Relaxed structures from a DFT study of an O vacancy in amorphous In-Ga-Zn oxide (In:Ga:Zn = 2:1:1)

They can include metastable forms and reference structures, such as a clean host or a free molecule. Learned potentials proposed many of the starting structures, and made any amorphous part.

A periodic cell (Ga18In36O98Zn18, charge +2), relaxed in r2SCAN:
170
Lattice="13.1901 0 0 0 13.1901 0 0 0 13.1901" pbc="T T T"
O 13.156 0.077 0.09
O 0.988 10.539 0.181
In 7.067 2.096 0.299
O 10.78 1.791 0.515
Ga 9.263 4.785 0.525
Ga 2.717 11.07 0.536
In 5.792 11.583 0.61
In 10.121 9.658 0.694
O 11.276 11.358 0.664
Zn 4.774 4.429 0.796
O 4.246 10.085 0.793
O 2.844 4.515 0.888
O 11.059 4.894 0.858
Zn 7.382 7.395 0.953
O 4.773 2.321 1.136
O 12.01 8.681 1.18
Ga 1.875 3.031 1.276
O 0.032 3.216 1.272
O 2.009 7.266 1.266
Zn 12.382 1.412 1.437
O 8.521 3.275 1.409
In 3.975 8.144 1.424
In 0.029 11.78 1.678
O 8.334 5.893 1.764
O 8.737 8.632 1.928
O 7.114 0.987 2.132
O 7.28 11.253 2.088
O 4.61 12.761 2.087
Zn 9.738 1.902 2.219
O 2.138 11.572 2.256
O 5.94 7.929 2.376
Ga 5.303 1.214 2.485
In 11.981 4.438 2.754
O 5.432 4.716 2.788
O 9.76 0.018 2.858
O 2.356 2.436 2.935
Zn 7.082 9.509 2.854
Ga 8 12.739 2.921
O 12.953 0.342 2.951
In 7.495 4.288 3.036
Ga 12.197 9.015 3.03
In 1.732 6.657 3.233
In 9.296 7.016 3.299
O 11.007 2.763 3.409
O 3.171 8.309 3.374
O 12.671 10.751 3.421
Ga 3.522 12.045 3.38
O 0.634 4.875 3.714
In 3.778 3.688 3.812
O 0.105 7.815 3.831
Zn 1.273 1.165 3.94
O 10.859 5.817 3.908
In 5.398 6.605 3.912
O 5.007 1.964 4.103
O 10.603 8.572 4.068
O 4.637 10.785 4.197
In 11.363 12.756 4.173
O 8.11 2.824 4.319
O 3.432 5.775 4.366
O 7.511 6.06 4.424
Zn 1.017 11.37 4.718
O 2.51 12.919 4.654
O 7.459 12.871 4.703
Ga 3.695 9.299 4.792
O 7.308 9.62 4.796
Zn 9.97 2.789 5.064
Zn 9.289 9.647 5.149
In 11.956 7.103 5.243
O 10.237 11.296 5.329
In 6.632 1.749 5.373
O 4.754 7.877 5.561
O 2.22 10.1 5.583
In 6.121 11.392 5.584
O 10.625 0.983 5.669
In 0.938 4.016 5.664
O 12.853 12.305 5.728
O 1.063 1.808 5.787
O 3.098 3.463 5.786
O 5.122 0.036 6.342
O 12.148 3.546 6.265
Zn 7.607 5.094 6.311
O 1.04 6.125 6.322
In 9.111 12.842 6.322
In 3.005 0.829 6.519
Zn 12.417 1.432 6.489
O 6.201 3.618 6.461
In 3.121 6.647 6.471
In 6.715 8.461 6.523
O 9.248 3.907 6.721
O 12.271 8.752 6.661
In 11.842 10.817 6.807
O 10.97 6.361 6.893
Ga 4.451 3.731 7.048
O 8.862 8.977 6.974
O 7.762 1.158 7.056
Ga 10.948 4.567 7.207
O 5.359 9.971 7.19
O 7.562 11.62 7.202
O 7.047 6.639 7.345
Zn 0.467 7.622 7.521
In 2.161 10.458 7.608
O 4.019 5.349 7.779
O 2.418 8.224 7.793
O 4.053 2.141 7.939
Zn 10.127 7.758 7.864
O 10.365 11.903 7.998
O 2.397 12.614 8.022
In 6.268 13.077 8.102
In 8.257 2.692 8.324
O 12.626 1.071 8.363
O 0.147 10.851 8.374
In 8.746 10.412 8.588
Zn 0.532 12.82 8.791
O 9.908 1.643 9.031
O 11.349 4.395 8.995
Zn 7.323 7.075 9.206
O 10.582 9.264 9.24
In 5.229 9.977 9.311
Ga 10.029 13.066 9.426
O 8.13 4.3 9.514
O 0.282 7.767 9.463
O 2.924 10.332 9.543
O 6.485 1.383 9.569
In 11.835 2.457 9.639
O 9.225 6.996 9.568
O 7.235 9.209 9.572
Zn 12.533 9.559 9.597
Ga 4.729 2.111 9.67
Zn 4.187 5.41 9.705
O 5.295 12.039 9.698
O 8.45 12.18 9.791
In 2.446 8.225 10.028
O 5.013 3.772 10.28
In 3.114 12.315 10.28
In 9.927 5.115 10.397
O 5.975 6.314 10.398
O 3.601 1.132 10.709
O 2.815 6.281 10.674
Ga 10.191 8.162 10.717
O 4.434 8.65 10.702
O 0.954 12.748 10.759
O 10.947 0.117 11.047
Ga 13.095 6.723 10.981
In 6.84 4.519 11.108
In 7.029 12.968 11.096
O 11.29 6.762 11.207
O 13.151 2.402 11.277
O 10.636 3.24 11.369
O 12.249 9.866 11.508
Zn 7.548 9.499 11.569
Ga 5.29 7.41 11.731
Ga 0.91 1.017 11.934
O 0.422 5.258 11.936
O 8.312 1.318 11.982
O 1.057 7.915 11.953
O 9.399 9.099 12.045
In 12.189 11.89 11.988
Ga 10.103 1.544 12.053
O 8.674 5.288 12.082
O 6.922 11.167 12.153
O 3.37 12.212 12.463
In 12.273 3.828 12.647
O 6.679 8.155 12.623
In 2.259 6.063 12.736
O 5.918 0.382 12.781
In 3.968 1.05 12.801
Ga 0.026 9.049 12.946
O 6.323 3.976 12.985
O 2.098 1.784 13.117
O 4.385 6.623 13.141

A periodic cell (Ga18In36O98Zn18, charge +2), relaxed in HSE06:
170
Lattice="13.1901 0 0 0 13.1901 0 0 0 13.1901" pbc="T T T"
O 13.103 0.007 0.062
In 7.071 2.079 0.287
O 1.014 10.487 0.28
O 10.74 1.71 0.523
Ga 9.264 4.773 0.526
Ga 2.734 11.073 0.559
In 5.791 11.582 0.611
O 2.85 4.446 0.733
In 10.098 9.588 0.73
Zn 4.771 4.369 0.782
O 4.253 10.078 0.825
O 11.209 11.307 0.763
O 11.062 4.866 0.859
Zn 7.339 7.381 0.969
O 4.766 2.29 1.129
Ga 1.88 3.006 1.241
O 12 8.663 1.18
O 0.034 3.202 1.251
O 2.024 7.188 1.292
Zn 12.378 1.404 1.407
O 8.504 3.274 1.403
In 3.938 8.141 1.436
In 0.053 11.778 1.694
O 8.33 5.878 1.761
O 8.706 8.605 1.946
O 7.129 0.99 2.126
O 7.274 11.252 2.089
O 4.649 12.751 2.116
Zn 9.727 1.896 2.222
O 2.16 11.627 2.262
O 5.906 7.923 2.384
Ga 5.322 1.212 2.484
In 11.974 4.443 2.759
O 5.429 4.701 2.775
O 9.751 0.02 2.901
O 12.952 0.345 2.939
O 2.352 2.484 2.926
Zn 7.055 9.511 2.865
Ga 7.995 12.735 2.925
In 7.483 4.279 3.024
Ga 12.2 9.016 3.022
In 1.713 6.663 3.261
In 9.276 7 3.293
O 10.983 2.79 3.404
O 3.122 8.341 3.373
O 12.697 10.738 3.411
Ga 3.543 12.057 3.396
O 0.61 4.886 3.721
In 3.787 3.688 3.821
O 0.078 7.804 3.84
Zn 1.291 1.181 3.933
O 10.845 5.835 3.9
In 5.392 6.592 3.903
O 10.584 8.576 4.044
O 5.021 1.973 4.094
O 4.636 10.791 4.228
In 11.37 12.772 4.179
O 8.086 2.845 4.33
O 3.44 5.788 4.332
O 7.492 6.056 4.404
Zn 1.026 11.369 4.717
O 2.529 12.94 4.657
O 7.45 12.873 4.705
Ga 3.685 9.303 4.792
O 7.312 9.623 4.8
Zn 9.951 2.785 5.06
In 11.901 7.143 5.234
Zn 9.296 9.663 5.152
O 10.245 11.311 5.334
In 6.626 1.758 5.383
O 4.744 7.875 5.544
O 2.233 10.121 5.603
In 6.127 11.397 5.596
O 10.634 0.989 5.675
In 0.949 4.038 5.663
O 12.849 12.298 5.71
O 1.089 1.828 5.782
O 3.095 3.526 5.778
O 12.181 3.568 6.288
Zn 7.587 5.088 6.308
O 1.084 6.124 6.333
In 9.114 12.851 6.304
O 5.14 0.041 6.356
O 6.178 3.624 6.445
In 3.006 0.808 6.529
Zn 12.436 1.47 6.501
In 3.133 6.653 6.476
In 6.724 8.461 6.504
O 12.265 8.773 6.648
O 9.264 3.919 6.725
In 11.846 10.837 6.808
O 11 6.372 6.907
O 7.781 1.175 7.05
Ga 4.438 3.739 7.05
O 8.868 8.988 6.976
Ga 10.966 4.578 7.212
O 5.406 9.961 7.188
O 7.577 11.639 7.197
O 7.066 6.658 7.333
Zn 0.466 7.63 7.511
In 2.143 10.47 7.62
O 4.035 5.367 7.773
O 2.419 8.235 7.785
O 4.034 2.147 7.926
Zn 10.12 7.762 7.874
O 10.358 11.907 7.998
O 2.406 12.606 8
In 6.29 13.078 8.1
In 8.306 2.691 8.316
O 12.642 1.095 8.374
O 0.139 10.866 8.368
In 8.745 10.418 8.579
Zn 0.559 12.845 8.807
O 11.335 4.382 9.004
O 9.929 1.646 9.055
Zn 7.316 7.09 9.205
O 10.575 9.268 9.261
In 5.245 9.981 9.293
Ga 10.011 13.066 9.419
O 8.146 4.269 9.526
O 0.292 7.803 9.467
O 2.939 10.337 9.53
O 6.487 1.366 9.557
O 9.221 6.986 9.573
O 7.249 9.224 9.574
Zn 12.527 9.593 9.617
Ga 4.743 2.11 9.651
In 11.857 2.466 9.651
Zn 4.183 5.415 9.704
O 5.308 12.029 9.678
O 8.442 12.177 9.791
In 2.461 8.233 9.999
O 5.034 3.777 10.223
In 3.145 12.312 10.29
In 9.924 5.111 10.402
O 5.981 6.31 10.404
O 3.664 1.122 10.719
O 2.807 6.303 10.661
Ga 10.175 8.154 10.717
O 4.452 8.642 10.652
O 1.068 12.783 10.72
Ga 13.097 6.748 10.973
O 10.9 0.112 11.056
In 6.837 4.515 11.09
In 7.021 12.964 11.096
O 11.291 6.769 11.19
O 13.141 2.372 11.306
O 10.66 3.249 11.388
O 12.265 9.926 11.535
Zn 7.558 9.51 11.58
Ga 5.294 7.428 11.72
Ga 0.894 0.963 11.933
O 0.424 5.268 11.9
O 8.298 1.327 11.963
Ga 10.082 1.573 12.047
O 1.038 7.921 11.969
O 8.678 5.258 12.08
O 9.421 9.113 12.052
In 11.963 11.878 12.096
O 6.915 11.174 12.158
O 3.411 12.184 12.475
In 12.303 3.85 12.637
O 6.708 8.13 12.599
In 2.26 6.067 12.715
O 5.924 0.373 12.787
In 3.969 1.03 12.798
O 6.306 3.928 12.941
Ga 0.02 9.065 12.951
O 4.362 6.681 13.121
O 2.074 1.671 13.161

A periodic cell (Ga18In36O98Zn18, charge +2), relaxed in r2SCAN:
170
Lattice="13.1901 0 0 0 13.1901 0 0 0 13.1901" pbc="T T T"
O 13.144 13.141 0.039
In 7.067 2.099 0.287
O 1.004 10.346 0.259
Ga 0.545 8.57 0.413
O 10.788 1.773 0.502
Ga 9.269 4.781 0.533
Ga 2.688 11.085 0.509
In 5.806 11.615 0.623
In 10.277 9.489 0.653
O 11.273 11.271 0.743
Zn 4.745 4.371 0.831
O 4.244 10.142 0.791
O 2.806 4.559 0.895
O 11.065 4.901 0.856
Zn 7.457 7.399 0.936
O 4.709 2.326 1.138
O 1.747 7.347 1.229
Ga 1.859 3.031 1.258
O 0.014 3.191 1.262
Zn 12.406 1.347 1.364
O 8.521 3.268 1.4
In 4.099 8.213 1.422
O 12.105 8.566 1.372
In 0.011 11.7 1.678
O 8.346 5.88 1.786
O 8.805 8.596 1.941
O 7.084 0.995 2.121
O 7.265 11.267 2.108
O 4.59 12.783 2.072
Zn 9.761 1.906 2.208
O 2.119 11.61 2.225
O 5.988 7.927 2.41
Ga 5.279 1.232 2.484
In 11.981 4.421 2.746
O 5.424 4.71 2.794
Zn 7.163 9.508 2.846
O 9.748 0.033 2.854
O 12.941 0.318 2.914
O 2.335 2.453 2.924
Ga 7.99 12.76 2.923
In 7.496 4.277 3.039
Ga 12.161 9.027 3.205
In 1.699 6.676 3.256
In 9.311 6.995 3.338
O 3.138 8.33 3.268
O 10.985 2.777 3.425
Ga 3.498 12.063 3.358
O 12.662 10.768 3.486
O 0.631 4.884 3.705
In 3.75 3.698 3.818
Zn 1.241 1.171 3.91
O 10.9 5.82 3.909
In 5.425 6.588 3.924
O 0.146 7.857 3.955
O 4.98 1.976 4.104
O 10.579 8.551 4.167
O 4.611 10.797 4.169
In 11.349 12.764 4.164
O 8.099 2.811 4.312
O 3.409 5.806 4.332
O 7.514 6.047 4.445
O 2.491 12.933 4.639
Ga 3.669 9.302 4.723
O 7.443 12.887 4.702
O 7.28 9.627 4.795
Zn 1.004 11.416 4.757
Zn 9.949 2.797 5.077
Zn 9.255 9.655 5.187
In 11.986 7.045 5.307
O 10.219 11.301 5.328
In 6.614 1.761 5.376
O 4.711 7.894 5.517
O 2.207 10.093 5.544
In 6.102 11.398 5.568
O 10.609 0.992 5.662
In 0.904 4.019 5.669
O 12.824 12.345 5.747
O 1.043 1.823 5.757
O 3.065 3.498 5.786
O 5.114 0.054 6.325
O 12.118 3.564 6.273
O 0.992 6.138 6.33
In 9.1 12.858 6.324
O 6.163 3.65 6.412
Zn 7.587 5.106 6.355
In 2.999 0.852 6.496
Zn 12.402 1.423 6.48
In 3.084 6.668 6.46
In 6.673 8.466 6.528
O 9.215 3.898 6.74
O 12.266 8.757 6.665
In 11.819 10.822 6.809
O 10.886 6.359 6.894
Ga 4.433 3.754 7.036
O 8.79 8.972 6.982
O 7.755 1.184 7.059
Ga 10.91 4.569 7.228
O 5.331 9.985 7.189
O 7.541 11.633 7.191
O 6.995 6.65 7.381
Zn 0.465 7.677 7.546
In 2.189 10.472 7.573
O 4.011 5.381 7.75
O 2.414 8.238 7.783
O 4.053 2.162 7.926
Zn 10.08 7.765 7.879
O 10.351 11.936 7.986
O 2.403 12.631 7.977
In 6.262 13.099 8.087
O 0.171 10.875 8.323
O 12.638 1.115 8.358
In 8.255 2.689 8.375
In 8.715 10.425 8.582
Zn 0.528 12.841 8.755
O 11.327 4.42 9.011
O 9.908 1.643 9.066
O 10.554 9.313 9.135
Zn 7.347 7.128 9.234
In 5.216 10.007 9.317
Ga 10.03 13.058 9.445
O 8.139 4.335 9.526
O 0.295 7.827 9.485
O 2.939 10.357 9.509
O 6.497 1.412 9.556
In 11.825 2.484 9.64
O 9.239 7.078 9.612
O 7.207 9.238 9.604
Zn 12.542 9.65 9.582
Ga 4.742 2.143 9.657
Zn 4.237 5.456 9.662
O 5.29 12.075 9.686
O 8.433 12.191 9.784
In 2.435 8.26 10.036
O 5.043 3.812 10.236
In 3.109 12.352 10.24
In 9.925 5.2 10.417
O 5.987 6.358 10.44
O 2.866 6.304 10.646
O 3.629 1.162 10.701
Ga 10.304 8.328 10.726
O 4.411 8.697 10.726
O 0.998 12.757 10.692
Ga 13.062 6.821 11.02
O 10.934 0.088 11.073
In 6.847 4.546 11.12
In 7.012 12.978 11.088
O 11.272 6.819 11.22
O 13.123 2.377 11.293
O 10.617 3.267 11.378
O 11.961 9.815 11.389
Zn 7.517 9.491 11.612
Ga 5.25 7.446 11.743
Ga 0.87 0.958 11.913
O 0.39 5.297 11.923
O 8.307 1.323 11.975
Ga 10.103 1.548 12.036
O 1.09 7.926 11.959
In 12.081 11.746 12.014
O 8.657 5.311 12.108
O 9.323 8.988 12.11
O 6.886 11.178 12.141
O 3.309 12.227 12.433
In 12.269 3.832 12.636
In 2.255 6.038 12.665
O 6.578 8.208 12.72
O 5.897 0.403 12.774
In 3.934 1.046 12.794
O 6.284 3.973 12.985
O 2.048 1.764 13.11
O 4.273 6.716 13.164

A periodic cell (Ga18In36O98Zn18, charge +2), relaxed in HSE06:
170
Lattice="13.1901 0 0 0 13.1901 0 0 0 13.1901" pbc="T T T"
O 13.129 13.109 0.022
In 7.078 2.078 0.282
O 1.033 10.318 0.332
Ga 0.543 8.556 0.429
O 10.765 1.714 0.513
Ga 9.268 4.768 0.532
Ga 2.702 11.096 0.528
In 5.823 11.625 0.637
In 10.279 9.462 0.655
Zn 4.746 4.312 0.826
O 2.817 4.528 0.805
O 4.261 10.159 0.811
O 11.25 11.247 0.795
O 11.064 4.878 0.857
Zn 7.443 7.402 0.938
O 4.69 2.293 1.138
Ga 1.865 3.025 1.234
O 0.018 3.189 1.245
O 1.709 7.31 1.243
Zn 12.414 1.346 1.346
O 8.505 3.268 1.399
In 4.09 8.238 1.437
O 12.094 8.557 1.375
In 0.023 11.7 1.681
O 8.345 5.874 1.778
O 8.802 8.586 1.939
O 7.091 1.001 2.121
O 7.274 11.275 2.116
O 4.628 12.773 2.107
Zn 9.762 1.905 2.21
O 2.134 11.662 2.227
O 5.972 7.932 2.411
Ga 5.288 1.233 2.49
In 11.975 4.433 2.75
O 5.43 4.696 2.782
O 9.745 0.04 2.893
O 12.943 0.321 2.912
O 2.33 2.497 2.918
Zn 7.167 9.513 2.851
Ga 7.99 12.766 2.935
In 7.492 4.276 3.032
Ga 12.159 9.033 3.198
In 1.68 6.691 3.268
In 9.303 6.992 3.318
O 3.105 8.369 3.256
O 10.963 2.812 3.423
Ga 3.515 12.066 3.37
O 12.681 10.762 3.471
O 0.608 4.903 3.708
In 3.755 3.708 3.818
Zn 1.263 1.182 3.91
O 10.888 5.844 3.901
In 5.419 6.582 3.904
O 0.122 7.854 3.964
O 4.987 1.989 4.104
O 10.565 8.558 4.149
O 4.61 10.8 4.201
In 11.36 12.777 4.173
O 8.071 2.833 4.328
O 3.415 5.83 4.267
O 7.498 6.049 4.423
O 2.509 12.942 4.643
Ga 3.661 9.303 4.727
Zn 1.013 11.411 4.749
O 7.436 12.891 4.709
O 7.289 9.629 4.798
Zn 9.928 2.788 5.073
Zn 9.265 9.671 5.195
In 11.934 7.089 5.298
O 10.23 11.317 5.335
In 6.605 1.768 5.389
O 4.699 7.885 5.5
O 2.218 10.105 5.565
In 6.111 11.399 5.577
O 10.622 0.997 5.668
In 0.921 4.047 5.663
O 12.827 12.334 5.734
O 1.088 1.843 5.76
O 3.064 3.607 5.772
O 5.13 0.048 6.349
O 12.16 3.582 6.293
Zn 7.568 5.096 6.347
O 1.038 6.142 6.335
In 9.109 12.865 6.316
O 6.149 3.645 6.419
In 3.004 0.811 6.511
Zn 12.429 1.467 6.489
In 3.095 6.669 6.466
In 6.686 8.461 6.506
O 9.234 3.909 6.743
O 12.262 8.778 6.658
In 11.825 10.84 6.811
O 10.935 6.364 6.92
Ga 4.42 3.766 7.037
O 8.795 8.976 6.983
O 7.771 1.19 7.053
Ga 10.932 4.571 7.23
O 5.378 9.969 7.182
O 7.562 11.641 7.183
O 7.015 6.665 7.366
Zn 0.458 7.672 7.538
In 2.154 10.467 7.589
O 4.035 5.402 7.75
O 2.411 8.242 7.783
O 4.02 2.169 7.904
Zn 10.059 7.754 7.887
O 10.345 11.93 7.993
O 2.404 12.61 7.966
In 6.293 13.083 8.092
O 0.154 10.882 8.331
O 12.648 1.132 8.364
In 8.293 2.683 8.36
In 8.713 10.421 8.578
Zn 0.545 12.857 8.764
O 11.307 4.394 9.019
O 9.919 1.636 9.08
Zn 7.321 7.13 9.236
O 10.527 9.294 9.164
In 5.223 10 9.291
Ga 10.013 13.052 9.446
O 6.49 1.388 9.542
O 8.141 4.291 9.539
O 0.298 7.844 9.489
O 2.944 10.355 9.501
Ga 4.745 2.132 9.628
O 9.217 7.041 9.611
O 7.213 9.245 9.606
Zn 12.518 9.662 9.605
In 11.834 2.478 9.652
Zn 4.219 5.449 9.67
O 5.301 12.051 9.672
O 8.417 12.188 9.777
In 2.438 8.257 10.016
O 5.051 3.802 10.188
In 3.132 12.34 10.247
In 9.912 5.171 10.419
O 5.982 6.343 10.458
O 2.853 6.314 10.647
O 3.672 1.144 10.697
Ga 10.254 8.28 10.719
O 4.421 8.678 10.668
O 1.071 12.799 10.665
Ga 13.057 6.834 11.016
O 10.901 0.084 11.079
In 6.834 4.528 11.105
In 7.008 12.973 11.091
O 11.266 6.805 11.196
O 13.112 2.363 11.309
O 10.633 3.263 11.398
O 11.966 9.867 11.409
Zn 7.518 9.504 11.622
Ga 5.239 7.459 11.736
Ga 0.871 0.942 11.91
O 0.386 5.306 11.906
O 8.302 1.316 11.97
Ga 10.094 1.556 12.04
O 1.073 7.927 11.969
O 8.651 5.271 12.104
O 9.331 8.979 12.116
In 11.969 11.759 12.071
O 6.907 11.195 12.165
O 3.32 12.219 12.438
In 12.288 3.848 12.63
In 2.244 6.052 12.661
O 6.584 8.196 12.7
O 5.9 0.396 12.779
In 3.938 1.034 12.781
O 6.262 3.912 12.942
O 2.048 1.723 13.119
O 4.23 6.793 13.154

A periodic cell (Ga18In36O98Zn18, charge +2), relaxed in r2SCAN:
170
Lattice="13.1901 0 0 0 13.1901 0 0 0 13.1901" pbc="T T T"
O 4.388 6.553 0.096
In 7.176 1.971 0.225
O 13.096 13.054 0.155
O 3.025 4.055 0.254
O 10.652 1.127 0.45
O 1.274 10.341 0.372
In 5.44 11.8 0.506
In 9.877 9.242 0.636
O 9.841 11.315 0.598
Ga 9.212 4.833 0.654
O 11.035 4.885 0.729
Zn 4.744 4.88 0.924
Zn 7.081 7.361 0.924
Ga 1.863 2.873 1.121
O 0.05 3.183 1.122
O 11.842 8.774 1.133
O 4.183 10.142 1.144
O 8.532 3.184 1.315
O 2.096 6.873 1.457
In 3.849 8.139 1.518
Zn 12.244 1.479 1.611
O 7.71 0.614 1.692
In 0.695 11.878 1.733
Ga 8.697 12.14 1.814
O 8.14 5.754 1.923
O 8.49 8.44 1.924
O 7.111 11.229 1.961
Zn 9.599 1.647 2.213
O 4.825 12.953 2.254
O 5.8 7.882 2.43
In 11.892 4.525 2.611
O 2.525 2.468 2.75
O 5.469 4.827 2.737
Zn 6.867 9.526 2.778
O 0.028 0.397 2.937
O 12.398 10.886 2.908
O 9.866 12.984 2.943
Ga 6.368 0.461 2.969
O 11.13 2.624 2.992
In 7.363 3.962 2.966
Ga 12.088 9.085 2.987
O 2.134 11.325 3.037
Ga 3.694 12.147 3.438
O 5.869 2.238 3.458
In 1.694 6.612 3.5
In 9.045 6.995 3.452
O 3.164 8.19 3.533
In 4.012 3.516 3.725
O 0.453 4.885 3.652
O 10.727 5.822 3.781
O 0.016 7.897 3.794
Zn 1.437 1.397 3.972
In 5.18 6.616 4.011
O 10.516 8.58 3.996
In 11.597 12.55 4.02
O 8.435 2.898 4.347
O 3.399 5.495 4.293
O 4.683 10.796 4.262
O 7.206 13.114 4.508
O 7.419 9.771 4.647
O 2.783 0.047 4.715
Zn 10.327 2.739 4.827
O 7.344 6.623 4.804
Ga 3.647 9.351 4.85
Zn 1.397 11.667 4.839
Zn 9.349 9.748 5.074
In 11.859 7.063 5.202
In 6.8 1.965 5.433
O 10.436 11.277 5.368
O 10.835 0.904 5.456
In 6.229 11.463 5.509
O 0.765 2.155 5.615
O 3.45 2.844 5.575
In 0.339 4.162 5.63
O 4.765 7.989 5.62
O 13.016 12.272 5.725
O 2.289 10.191 5.751
O 11.507 3.702 6.054
O 6.037 3.884 6.099
In 6.917 8.44 6.242
In 9.31 12.917 6.193
O 0.331 6.138 6.276
O 5.336 0.187 6.409
Zn 12.54 1.117 6.425
Zn 7.358 5.354 6.491
In 3.327 0.885 6.587
O 10.478 6.467 6.672
O 12.143 8.72 6.785
Ga 4.336 3.84 6.853
O 8.881 9.038 6.928
In 11.947 10.824 6.869
O 7.987 1.253 7.01
O 7.786 11.696 6.97
O 8.756 4.203 7.133
O 5.612 10.037 7.072
Ga 10.52 4.733 7.215
O 6.471 6.848 7.546
In 4.264 7.294 7.56
Zn 0.5 7.612 7.558
Zn 10.366 8.002 7.747
In 2.138 10.544 7.745
O 3.88 5.279 7.895
O 2.346 8.265 7.887
O 4.093 2.369 7.955
O 10.416 11.931 8.014
O 2.457 12.705 7.978
In 6.595 13.085 8.062
O 12.729 1.155 8.321
In 8.254 2.7 8.519
In 8.734 10.458 8.523
O 0.144 10.921 8.507
Zn 0.641 12.941 8.896
O 9.978 1.675 9.044
O 11.152 4.435 8.954
In 5.298 10.096 9.131
O 10.539 9.288 9.311
O 6.559 1.51 9.45
Zn 7.05 7.264 9.401
Ga 9.989 13.083 9.4
O 8.966 6.928 9.537
O 4.638 8.156 9.488
Ga 4.83 2.17 9.557
In 11.858 2.535 9.564
O 0.247 7.959 9.59
O 3.107 10.418 9.579
O 5.416 12.151 9.592
O 8.286 12.345 9.601
O 7.264 9.388 9.664
Zn 4.114 5.251 9.835
O 7.951 4.125 9.905
Zn 12.432 9.795 9.871
In 2.443 8.33 10.094
In 3.296 12.424 10.313
In 9.727 5.114 10.451
O 3.676 1.24 10.589
O 5.83 6.231 10.616
Ga 9.927 8.078 10.608
O 4.819 3.639 10.673
O 1.238 12.767 10.718
O 2.982 6.404 10.846
O 10.823 0.096 11.036
Ga 12.921 6.825 11.016
In 6.872 13.069 11.066
O 11.108 6.739 11.152
O 13.073 2.226 11.314
O 10.62 3.288 11.418
In 6.682 4.549 11.439
O 0.417 5.25 11.708
Ga 4.88 7.491 11.688
Zn 7.338 9.64 11.684
O 8.268 1.381 11.782
O 12.079 10.241 11.794
O 3.431 8.781 11.949
Ga 0.886 0.819 11.984
Ga 10.062 1.596 11.968
O 9.149 8.938 11.976
O 0.737 7.845 12.194
O 6.87 11.393 12.248
O 8.488 5.336 12.27
O 3.732 11.856 12.298
In 4.071 2.269 12.37
In 12.342 3.852 12.524
O 6.362 8.232 12.564
In 11.376 12.101 12.631
O 5.622 0.76 12.693
In 2.155 6.058 12.752
Ga 3.013 10.314 12.892
Ga 13.108 9.236 12.999
O 2.216 1.494 13.105
O 5.843 3.563 13.153
